Relaxed structures: P4/mmm MnIr(112) on F-43m CdTe(110)

3 cells of MnIr(112) on 2 of CdTe(110), with [20-1] along [001]; the film is strained by +1.0% and −2.3% in the plane and +0.7% along its normal. The learned potential PET-MAD placed the film on the substrate, for up to three pairs of terminations. DFT then relaxed up to 6 Å on each side of the interface, with the rest of the substrate held and the rest of the film rigid, and the same atoms of each slab alone.

The interface (20 Cd, 27 Ir, 27 Mn and 20 Te atoms), relaxed in r2SCAN+rVV10:
94
Lattice="0 6.5269 0 -9.2304 0 0 0 0 48" pbc="T T F"
Te -4.618 5.041 7.245
Te -0.002 5.041 7.245
Cd -6.927 3.733 8.051
Cd -2.311 3.733 8.051
Cd -4.616 6.459 9.665
Cd -0.001 6.459 9.665
Te -6.926 1.579 9.793
Te -2.31 1.579 9.793
Cd -6.923 3.264 12.055
Cd -2.308 3.264 12.055
Te -4.615 4.895 12.055
Te 0 4.895 12.055
Cd -4.615 0 14.363
Cd 0 0 14.363
Te -6.923 1.632 14.363
Te -2.308 1.632 14.363
Cd -6.923 3.264 16.671
Cd -2.308 3.264 16.671
Te -4.615 4.895 16.671
Te 0 4.895 16.671
Cd -4.615 0 18.978
Cd 0 0 18.978
Te -6.923 1.632 18.978
Te -2.308 1.632 18.978
Cd -6.923 3.264 21.286
Cd -2.308 3.264 21.286
Te -4.615 4.895 21.286
Te 0 4.895 21.286
Cd -4.615 0 23.593
Cd 0 0 23.593
Te -6.923 1.632 23.593
Te -2.308 1.632 23.593
Te -4.587 4.859 25.837
Cd -6.922 3.273 25.879
Cd -2.26 3.261 25.884
Te -9.209 4.92 25.925
Te -2.084 1.804 28.419
Te -6.815 2.057 28.499
Cd -4.937 5.776 28.454
Cd -0.444 5.882 28.514
Ir -9 1.733 30.046
Mn -4.358 1.785 30.078
Mn -1.347 3.878 30.141
Mn -7.395 6.101 30.097
Ir -2.802 6.133 30.112
Ir -5.909 3.917 30.169
Ir -8.259 3.983 31.385
Mn -3.642 4.038 31.408
Ir -5.166 6.151 31.398
Mn -0.548 6.16 31.404
Mn -6.749 1.812 31.456
Ir -2.081 1.799 31.509
Mn -9.065 1.886 32.738
Ir -4.475 1.897 32.742
Mn -6.01 4.068 32.785
Ir -1.379 4.062 32.765
Ir -7.532 6.231 32.764
Mn -2.926 6.237 32.767
Ir -6.822 1.951 34.092
Mn -2.212 1.962 34.073
Mn -8.361 4.129 34.052
Ir -3.743 4.135 34.089
Mn -5.278 6.315 34.052
Ir -0.657 6.304 34.078
Ir -9.176 2.025 35.399
Mn -4.561 2.025 35.399
Ir -6.099 4.201 35.399
Mn -1.484 4.201 35.399
Mn -7.638 6.376 35.399
Ir -3.023 6.376 35.399
Mn -6.922 2.101 36.725
Ir -2.307 2.101 36.725
Ir -8.461 4.277 36.725
Mn -3.845 4.277 36.725
Ir -5.384 6.452 36.725
Mn -0.769 6.452 36.725
Ir -7.745 0.001 38.05
Mn -3.13 0.001 38.05
Ir -4.668 2.177 38.05
Mn -0.053 2.177 38.05
Mn -6.207 4.353 38.05
Ir -1.592 4.353 38.05
Mn -5.491 0.077 39.375
Ir -0.876 0.077 39.375
Ir -7.03 2.253 39.375
Mn -2.414 2.253 39.375
Mn -8.568 4.428 39.375
Ir -3.953 4.428 39.375
Mn -7.852 0.153 40.701
Ir -3.237 0.153 40.701
Mn -4.776 2.329 40.701
Ir -0.16 2.329 40.701
Ir -6.314 4.504 40.701
Mn -1.699 4.504 40.701

The strained slab of P4/mmm MnIr(112) alone (27 Ir and 27 Mn atoms), relaxed in r2SCAN+rVV10:
54
Lattice="0 6.5269 0 -9.2304 0 0 0 0 24" pbc="T T F"
Mn -4.426 1.687 6.683
Mn -1.349 3.863 6.683
Mn -7.503 6.039 6.683
Ir -9.029 1.673 6.839
Ir -5.953 3.848 6.839
Ir -2.876 6.024 6.839
Mn -6.766 1.735 8.035
Ir -2.15 1.732 7.994
Ir -8.303 3.908 7.994
Mn -3.689 3.911 8.035
Ir -5.226 6.083 7.994
Mn -0.612 6.086 8.035
Mn -9.131 1.813 9.372
Ir -4.514 1.811 9.363
Mn -6.054 3.989 9.372
Ir -1.437 3.986 9.363
Ir -7.59 6.162 9.363
Mn -2.978 6.164 9.372
Ir -6.868 1.877 10.699
Mn -2.259 1.886 10.67
Mn -8.412 4.062 10.67
Ir -3.791 4.052 10.699
Mn -5.335 6.237 10.67
Ir -0.714 6.228 10.699
Ir -9.227 1.949 12
Mn -4.611 1.949 12
Ir -6.15 4.125 12
Mn -1.535 4.125 12
Mn -7.688 6.301 12
Ir -3.073 6.301 12
Mn -6.973 2.025 13.325
Ir -2.357 2.025 13.325
Ir -8.511 4.201 13.325
Mn -3.896 4.201 13.325
Ir -5.434 6.377 13.325
Mn -0.819 6.377 13.325
Ir -4.719 2.101 14.651
Mn -0.103 2.101 14.651
Mn -6.257 4.277 14.651
Ir -1.642 4.277 14.651
Ir -7.796 6.452 14.651
Mn -3.18 6.452 14.651
Mn -5.542 0.001 15.976
Ir -0.926 0.001 15.976
Ir -7.08 2.177 15.976
Mn -2.465 2.177 15.976
Mn -8.618 4.353 15.976
Ir -4.003 4.353 15.976
Mn -7.903 0.077 17.301
Ir -3.288 0.077 17.301
Mn -4.826 2.253 17.301
Ir -0.211 2.253 17.301
Ir -6.364 4.428 17.301
Mn -1.749 4.428 17.301
